Relaxed structures: P63/mmc Be(0001) on P63/mmc BN(0001)

16 cells of Be(0001) on 13 of BN(0001), with [1-210] along [7-5-20]; the film is strained by −0.3% and −0.3% in the plane and +0.1% along its normal. The learned potential PET-MAD placed the film on the substrate, for up to three pairs of terminations. DFT then relaxed up to 6 Å on each side of the interface, with the rest of the substrate held and the rest of the film rigid, and the same atoms of each slab alone.

The interface (B78Be96N78), relaxed in r2SCAN+rVV10:
252
Lattice="-2.5023 8.6682 0 -6.2557 -6.5011 0 0 0 43.2" pbc="T T F"
B -6.239 -5.056 7.101
N -6.239 -3.612 7.1
N -3.737 -3.611 7.1
B -4.988 -2.889 7.101
N -7.49 -1.444 7.1
N -4.988 -1.444 7.1
N -2.486 -1.444 7.1
B -6.239 -0.722 7.101
B -3.737 -0.722 7.101
B -1.234 -0.722 7.101
N -6.239 0.723 7.1
N -3.737 0.723 7.1
N -1.235 0.723 7.1
B -7.49 1.445 7.101
B -4.988 1.445 7.101
B -2.486 1.445 7.101
N -7.49 2.89 7.1
N -4.988 2.89 7.1
N -2.486 2.89 7.1
B -6.239 3.612 7.101
B -3.737 3.612 7.101
B -1.235 3.612 7.101
N -3.737 5.057 7.1
B -4.988 5.779 7.101
B -2.486 5.779 7.101
N -2.486 7.224 7.1
N -6.266 -5.066 10.423
B -6.265 -3.621 10.424
B -3.763 -3.621 10.424
N -5.014 -2.898 10.423
B -7.516 -1.454 10.424
B -5.014 -1.454 10.424
B -2.512 -1.454 10.424
N -6.266 -0.732 10.423
N -3.763 -0.732 10.423
N -1.261 -0.732 10.423
B -6.265 0.713 10.424
B -3.763 0.713 10.424
B -1.261 0.713 10.424
N -7.517 1.436 10.423
N -5.014 1.436 10.423
N -2.512 1.436 10.423
B -7.516 2.88 10.424
B -5.014 2.88 10.424
B -2.512 2.88 10.424
N -6.266 3.603 10.423
N -3.763 3.603 10.423
N -1.261 3.603 10.423
B -3.763 5.047 10.424
N -5.014 5.77 10.423
N -2.512 5.77 10.423
B -2.512 7.214 10.424
B -6.256 -5.056 13.792
N -6.256 -3.612 13.792
N -3.753 -3.612 13.792
B -5.005 -2.889 13.792
N -7.507 -1.445 13.792
N -5.005 -1.445 13.792
N -2.502 -1.445 13.792
B -6.256 -0.722 13.792
B -3.753 -0.722 13.792
B -1.251 -0.722 13.792
N -6.256 0.722 13.792
N -3.753 0.722 13.792
N -1.251 0.722 13.792
B -7.507 1.445 13.792
B -5.005 1.445 13.792
B -2.502 1.445 13.792
N -7.507 2.889 13.792
N -5.005 2.889 13.792
N -2.502 2.889 13.792
B -6.256 3.612 13.792
B -3.753 3.612 13.792
B -1.251 3.612 13.792
N -3.753 5.056 13.792
B -5.005 5.779 13.792
B -2.502 5.779 13.792
N -2.502 7.223 13.792
N -6.256 -5.056 17.028
B -6.256 -3.612 17.028
B -3.753 -3.612 17.028
N -5.005 -2.889 17.028
B -7.507 -1.445 17.028
B -5.005 -1.445 17.028
B -2.502 -1.445 17.028
N -6.256 -0.722 17.028
N -3.753 -0.722 17.028
N -1.251 -0.722 17.028
B -6.256 0.722 17.028
B -3.753 0.722 17.028
B -1.251 0.722 17.028
N -7.507 1.445 17.028
N -5.005 1.445 17.028
N -2.502 1.445 17.028
B -7.507 2.889 17.028
B -5.005 2.889 17.028
B -2.502 2.889 17.028
N -6.256 3.612 17.028
N -3.753 3.612 17.028
N -1.251 3.612 17.028
B -3.753 5.056 17.028
N -5.005 5.779 17.028
N -2.502 5.779 17.028
B -2.502 7.223 17.028
B -6.25 -5.05 20.309
N -6.25 -3.605 20.309
N -3.748 -3.605 20.31
B -4.999 -2.882 20.309
N -7.501 -1.438 20.309
N -4.999 -1.438 20.309
N -2.497 -1.438 20.309
B -6.25 -0.715 20.309
B -3.748 -0.715 20.309
B -1.245 -0.715 20.309
N -6.25 0.729 20.309
N -3.748 0.729 20.309
N -1.246 0.729 20.309
B -7.501 1.452 20.31
B -4.999 1.452 20.31
B -2.497 1.452 20.309
N -7.501 2.896 20.31
N -4.999 2.896 20.31
N -2.497 2.896 20.309
B -6.25 3.619 20.31
B -3.748 3.619 20.31
B -1.246 3.619 20.309
N -3.748 5.063 20.309
B -4.999 5.786 20.309
B -2.497 5.786 20.309
N -2.497 7.23 20.309
N -6.251 -5.048 23.574
B -6.25 -3.604 23.575
B -3.748 -3.604 23.578
N -4.999 -2.881 23.574
B -7.502 -1.437 23.574
B -5 -1.437 23.575
B -2.497 -1.437 23.575
N -6.251 -0.714 23.573
N -3.748 -0.714 23.573
N -1.246 -0.714 23.572
B -6.251 0.73 23.577
B -3.748 0.73 23.576
B -1.246 0.73 23.575
N -7.502 1.453 23.575
N -5 1.452 23.577
N -2.497 1.452 23.573
B -7.502 2.898 23.578
B -5 2.897 23.58
B -2.497 2.897 23.576
N -6.251 3.62 23.579
N -3.748 3.619 23.577
N -1.246 3.62 23.573
B -3.748 5.064 23.577
N -4.999 5.787 23.576
N -2.497 5.787 23.573
B -2.497 7.231 23.575
Be -5.779 -4.406 27.081
Be -4.216 -2.779 27.081
Be -6.403 -2.237 27.085
Be -2.65 -1.152 27.085
Be -4.838 -0.611 27.084
Be -7.026 -0.071 27.083
Be -1.085 0.471 27.085
Be -3.273 1.016 27.082
Be -5.461 1.555 27.075
Be -7.653 2.094 27.078
Be -1.71 2.641 27.084
Be -3.899 3.184 27.075
Be -6.091 3.722 27.071
Be -2.336 4.809 27.083
Be -4.528 5.35 27.078
Be -2.962 6.973 27.085
Be -5.463 -3.132 28.937
Be -3.899 -1.507 28.937
Be -6.088 -0.965 28.938
Be -2.335 0.119 28.937
Be -4.524 0.661 28.936
Be -6.712 1.203 28.936
Be -0.771 1.745 28.937
Be -2.961 2.287 28.936
Be -5.149 2.828 28.934
Be -7.338 3.37 28.935
Be -1.397 3.912 28.938
Be -3.586 4.454 28.936
Be -5.775 4.994 28.935
Be -2.021 6.079 28.938
Be -4.211 6.62 28.937
Be -2.646 8.246 28.937
Be -3.904 3.167 30.75
Be -6.093 3.708 30.75
Be -5.781 -4.419 30.75
Be -4.217 -2.793 30.75
Be -6.406 -2.252 30.751
Be -2.653 -1.168 30.751
Be -4.842 -0.626 30.751
Be -7.032 -0.084 30.751
Be -1.089 0.458 30.751
Be -3.278 1 30.75
Be -5.468 1.542 30.75
Be -7.657 2.083 30.75
Be -1.715 2.624 30.751
Be -2.34 4.792 30.75
Be -4.53 5.333 30.75
Be -2.966 6.959 30.75
Be -5.465 -3.144 32.555
Be -3.901 -1.519 32.555
Be -6.091 -0.977 32.555
Be -2.338 0.106 32.555
Be -4.527 0.648 32.555
Be -6.717 1.19 32.555
Be -0.774 1.731 32.555
Be -2.963 2.273 32.555
Be -5.153 2.815 32.555
Be -7.342 3.357 32.555
Be -1.399 3.898 32.555
Be -3.589 4.44 32.555
Be -5.778 4.982 32.555
Be -2.025 6.066 32.555
Be -4.214 6.607 32.555
Be -2.65 8.233 32.555
Be -5.78 -4.41 34.341
Be -4.216 -2.785 34.341
Be -6.406 -2.243 34.341
Be -2.652 -1.16 34.341
Be -4.842 -0.618 34.341
Be -7.031 -0.076 34.341
Be -1.088 0.466 34.341
Be -3.278 1.007 34.341
Be -5.467 1.549 34.341
Be -7.657 2.091 34.341
Be -1.714 2.633 34.341
Be -3.903 3.174 34.341
Be -6.093 3.716 34.341
Be -2.339 4.8 34.341
Be -4.529 5.342 34.341
Be -2.965 6.967 34.341
Be -5.467 -3.146 36.172
Be -3.904 -1.521 36.172
Be -6.093 -0.979 36.172
Be -2.34 0.104 36.172
Be -4.529 0.646 36.172
Be -6.719 1.188 36.172
Be -0.776 1.73 36.172
Be -2.965 2.271 36.172
Be -5.155 2.813 36.172
Be -7.344 3.355 36.172
Be -1.401 3.897 36.172
Be -3.591 4.438 36.172
Be -5.78 4.98 36.172
Be -2.027 6.064 36.172
Be -4.216 6.606 36.172
Be -2.652 8.231 36.172

The strained slab of P63/mmc Be(0001) alone (Be96), relaxed in r2SCAN+rVV10:
96
Lattice="-2.5023 8.6682 0 -6.2557 -6.5011 0 0 0 22.4" pbc="T T F"
Be -5.777 -4.406 6.618
Be -4.214 -2.78 6.618
Be -6.403 -2.239 6.618
Be -2.65 -1.155 6.618
Be -4.839 -0.613 6.618
Be -7.029 -0.072 6.618
Be -1.086 0.47 6.618
Be -3.275 1.012 6.618
Be -5.465 1.554 6.618
Be -7.654 2.095 6.618
Be -1.711 2.637 6.618
Be -3.901 3.179 6.618
Be -6.09 3.721 6.618
Be -2.337 4.804 6.618
Be -4.526 5.346 6.618
Be -2.962 6.971 6.618
Be -5.462 -3.131 8.475
Be -3.898 -1.505 8.475
Be -6.087 -0.964 8.475
Be -2.334 0.12 8.475
Be -4.523 0.662 8.475
Be -6.713 1.203 8.475
Be -0.77 1.745 8.475
Be -2.959 2.287 8.475
Be -5.149 2.829 8.475
Be -7.338 3.37 8.475
Be -1.395 3.912 8.475
Be -3.585 4.454 8.475
Be -5.774 4.996 8.475
Be -2.021 6.079 8.475
Be -4.21 6.621 8.475
Be -2.647 8.246 8.475
Be -5.781 -4.42 10.288
Be -4.217 -2.794 10.288
Be -6.406 -2.253 10.288
Be -2.653 -1.169 10.288
Be -4.842 -0.627 10.288
Be -7.032 -0.086 10.288
Be -1.089 0.456 10.288
Be -3.278 0.998 10.288
Be -5.468 1.54 10.288
Be -7.657 2.081 10.288
Be -1.714 2.623 10.288
Be -3.904 3.165 10.288
Be -6.093 3.707 10.288
Be -2.34 4.79 10.288
Be -4.53 5.332 10.288
Be -2.966 6.957 10.288
Be -5.465 -3.145 12.09
Be -3.901 -1.52 12.09
Be -6.091 -0.978 12.09
Be -2.337 0.105 12.09
Be -4.527 0.647 12.09
Be -6.716 1.189 12.09
Be -0.773 1.731 12.09
Be -2.963 2.272 12.09
Be -5.152 2.814 12.09
Be -7.342 3.356 12.09
Be -1.399 3.898 12.09
Be -3.588 4.439 12.09
Be -5.778 4.981 12.09
Be -2.024 6.065 12.09
Be -4.214 6.606 12.09
Be -2.65 8.232 12.09
Be -5.78 -4.411 13.875
Be -4.216 -2.786 13.875
Be -6.405 -2.244 13.875
Be -2.652 -1.16 13.875
Be -4.841 -0.619 13.875
Be -7.031 -0.077 13.875
Be -1.088 0.465 13.875
Be -3.277 1.007 13.875
Be -5.467 1.548 13.875
Be -7.656 2.09 13.875
Be -1.713 2.632 13.875
Be -3.903 3.174 13.875
Be -6.093 3.715 13.875
Be -2.339 4.799 13.875
Be -4.529 5.341 13.875
Be -2.965 6.966 13.875
Be -5.467 -3.147 15.707
Be -3.903 -1.522 15.707
Be -6.093 -0.98 15.707
Be -2.339 0.104 15.707
Be -4.529 0.645 15.707
Be -6.718 1.187 15.707
Be -0.775 1.729 15.707
Be -2.965 2.271 15.707
Be -5.154 2.812 15.707
Be -7.344 3.354 15.707
Be -1.401 3.896 15.707
Be -3.59 4.438 15.707
Be -5.78 4.979 15.707
Be -2.026 6.063 15.707
Be -4.216 6.605 15.707
Be -2.652 8.23 15.707
